Relaxed structures: Ce(111) on LiYF4(112) (scheelite structure)

The metal film is strained to fit the substrate, and the learned potential PET-MAD placed it. DFT then relaxed the substrate's upper half and the film's two nearest planes, with the rest of the film rigid.

The substrate's slab alone (48 F, 12 Li and 12 Y atoms), relaxed in r2SCAN+rVV10:
72
Lattice="0 6.4623 0 -14.5226 0 0 0 0 29.4478" pbc="T T F"
F -8.459 0.809 5.5
F -1.198 0.809 5.5
F -10.982 5.167 5.834
F -3.721 5.167 5.834
F -12.896 1.029 5.938
F -5.635 1.029 5.938
F -14.367 4.51 6.214
F -7.106 4.51 6.214
Li -12.624 5.692 6.499
Li -5.363 5.692 6.499
Y -14.495 2.245 6.705
Y -7.234 2.245 6.705
Li -10.995 2.269 6.659
Li -3.734 2.269 6.659
F -9.295 3.228 6.669
F -2.033 3.228 6.669
Y -9.093 5.529 6.69
Y -1.832 5.529 6.69
F -12.498 2.961 7.533
F -5.236 2.961 7.533
F -10.359 0.779 7.56
F -3.098 0.779 7.56
F -7.612 0.409 7.891
F -0.351 0.409 7.891
F -12.287 5.452 8.483
F -5.026 5.452 8.483
F -7.491 3.07 8.804
F -0.229 3.07 8.804
F -9.491 5.169 8.842
F -2.23 5.169 8.842
F -10.683 2.619 9.544
F -3.422 2.619 9.544
Y -10.892 0.343 9.683
Li -7.261 0.343 9.683
Y -3.631 0.343 9.683
Li 0 0.343 9.683
Y -12.707 3.574 9.684
Li -9.077 3.574 9.684
Y -5.446 3.574 9.684
Li -1.815 3.574 9.684
F -12.916 1.308 9.793
F -5.654 1.307 9.795
F -14.102 5.214 10.528
F -6.846 5.21 10.529
F -8.855 0.839 10.563
F -1.591 0.842 10.564
F -11.304 4.929 10.889
F -4.043 4.929 10.888
F -8.719 3.493 11.468
F -1.449 3.499 11.467
F -11.121 0.964 11.834
F -3.854 0.964 11.839
F -13.237 3.131 11.804
F -5.984 3.127 11.802
F -14.315 0.679 12.697
F -7.068 0.677 12.694
Li -12.637 1.627 12.703
Li -5.392 1.605 12.693
Y -9.12 1.666 12.659
Y -1.848 1.67 12.66
Y -14.508 4.84 12.674
Y -7.253 4.834 12.675
Li -3.695 4.721 12.839
Li -10.966 4.713 12.85
F -9.254 5.847 13.138
F -1.984 5.858 13.138
F -10.695 2.904 13.426
F -3.412 2.933 13.419
F -12.62 5.226 13.522
F -5.349 5.246 13.496
F -7.873 3.09 13.865
F -0.599 3.09 13.861

The strained film alone (40 Ce atoms), relaxed in r2SCAN+rVV10:
40
Lattice="0 6.4623 0 -14.5226 0 0 0 0 29.4478" pbc="T T F"
Ce -4.713 0.041 16.047
Ce -13.339 0.75 16.046
Ce -7.605 1.39 16.053
Ce -1.931 1.963 16.07
Ce -10.578 2.654 16.063
Ce -4.651 3.314 16.06
Ce -13.331 4.001 16.052
Ce -7.617 4.566 16.056
Ce -1.894 5.239 16.054
Ce -10.531 5.912 16.066
Ce -8.144 0.3 18.484
Ce -2.352 0.951 18.532
Ce -11.059 1.593 18.519
Ce -5.246 2.213 18.49
Ce -13.958 2.865 18.464
Ce -8.15 3.521 18.499
Ce -2.352 4.182 18.504
Ce -11.046 4.827 18.512
Ce -5.253 5.446 18.498
Ce -13.971 6.084 18.462
Ce -6.603 0.312 21.07
Ce -0.794 0.958 21.07
Ce -9.507 1.604 21.07
Ce -3.698 2.251 21.07
Ce -12.412 2.897 21.07
Ce -6.603 3.543 21.07
Ce -0.794 4.189 21.07
Ce -9.507 4.836 21.07
Ce -3.698 5.482 21.07
Ce -12.412 6.128 21.07
Ce -4.666 0.527 23.738
Ce -13.38 1.174 23.738
Ce -7.571 1.82 23.738
Ce -1.762 2.466 23.738
Ce -10.475 3.112 23.738
Ce -4.666 3.759 23.738
Ce -13.38 4.405 23.738
Ce -7.571 5.051 23.738
Ce -1.762 5.697 23.738
Ce -10.475 6.343 23.738

The substrate's slab alone (48 F, 12 Li and 12 Y atoms), relaxed in r2SCAN+rVV10:
72
Lattice="0 6.4623 0 -14.5226 0 0 0 0 29.4478" pbc="T T F"
F -8.459 0.809 5.5
F -1.198 0.809 5.5
F -10.982 5.167 5.834
F -3.721 5.167 5.834
F -12.896 1.029 5.938
F -5.635 1.029 5.938
F -14.367 4.51 6.214
F -7.106 4.51 6.214
Li -12.624 5.692 6.499
Li -5.363 5.692 6.499
Y -14.495 2.245 6.705
Y -7.234 2.245 6.705
Li -10.995 2.269 6.659
Li -3.734 2.269 6.659
F -9.295 3.228 6.669
F -2.033 3.228 6.669
Y -9.093 5.529 6.69
Y -1.832 5.529 6.69
F -12.498 2.961 7.533
F -5.236 2.961 7.533
F -10.359 0.779 7.56
F -3.098 0.779 7.56
F -7.612 0.409 7.891
F -0.351 0.409 7.891
F -12.287 5.452 8.483
F -5.026 5.452 8.483
F -7.491 3.07 8.804
F -0.229 3.07 8.804
F -9.491 5.169 8.842
F -2.23 5.169 8.842
F -10.683 2.619 9.544
F -3.422 2.619 9.544
Y -10.892 0.343 9.683
Li -7.261 0.343 9.683
Y -3.631 0.343 9.683
Li 0 0.343 9.683
Y -12.707 3.574 9.684
Li -9.077 3.574 9.684
Y -5.446 3.574 9.684
Li -1.815 3.574 9.684
F -12.916 1.298 9.822
F -5.655 1.298 9.822
F -14.112 5.208 10.524
F -6.85 5.208 10.524
F -8.849 0.845 10.564
F -1.588 0.845 10.564
F -11.314 4.926 10.885
F -4.053 4.926 10.885
F -8.731 3.505 11.475
F -1.47 3.505 11.475
F -11.105 0.954 11.833
F -3.844 0.954 11.833
F -13.244 3.136 11.805
F -5.983 3.136 11.805
F -14.309 0.686 12.698
F -7.048 0.686 12.698
Li -12.607 1.647 12.708
Li -5.346 1.647 12.708
Y -9.108 1.669 12.662
Y -1.847 1.669 12.662
Y -14.512 4.847 12.675
Y -7.251 4.847 12.675
Li -10.983 4.684 12.865
Li -3.722 4.684 12.865
F -9.238 5.865 13.152
F -1.977 5.865 13.152
F -10.711 2.882 13.43
F -3.449 2.882 13.43
F -12.625 5.206 13.534
F -5.363 5.206 13.534
F -7.884 3.106 13.866
F -0.623 3.106 13.866

The strained film alone (40 Ce atoms), relaxed in r2SCAN+rVV10:
40
Lattice="0 6.4623 0 -14.5226 0 0 0 0 29.4478" pbc="T T F"
Ce -12.895 0.514 16.021
Ce -7.078 1.16 16.007
Ce -1.275 1.811 16.012
Ce -9.973 2.451 16.014
Ce -4.191 3.107 16.012
Ce -12.877 3.741 16.014
Ce -7.078 4.387 16.028
Ce -1.271 5.043 16.004
Ce -9.983 5.698 16.004
Ce -4.161 6.323 16.016
Ce -11.663 0.507 18.482
Ce -5.856 1.144 18.472
Ce -0.034 1.801 18.462
Ce -8.755 2.452 18.481
Ce -2.956 3.086 18.47
Ce -11.658 3.74 18.477
Ce -5.849 4.395 18.497
Ce -0.043 5.021 18.463
Ce -8.756 5.671 18.46
Ce -2.941 6.339 18.479
Ce -0.685 0.456 21.023
Ce -9.399 1.103 21.023
Ce -3.59 1.749 21.023
Ce -12.303 2.395 21.023
Ce -6.494 3.041 21.023
Ce -0.685 3.688 21.023
Ce -9.399 4.334 21.023
Ce -3.59 4.98 21.023
Ce -12.303 5.626 21.023
Ce -6.494 6.273 21.023
Ce -4.558 0.026 23.691
Ce -13.272 0.672 23.691
Ce -7.463 1.318 23.691
Ce -1.653 1.964 23.691
Ce -10.367 2.611 23.691
Ce -4.558 3.257 23.691
Ce -13.272 3.903 23.691
Ce -7.463 4.549 23.691
Ce -1.653 5.195 23.691
Ce -10.367 5.842 23.691
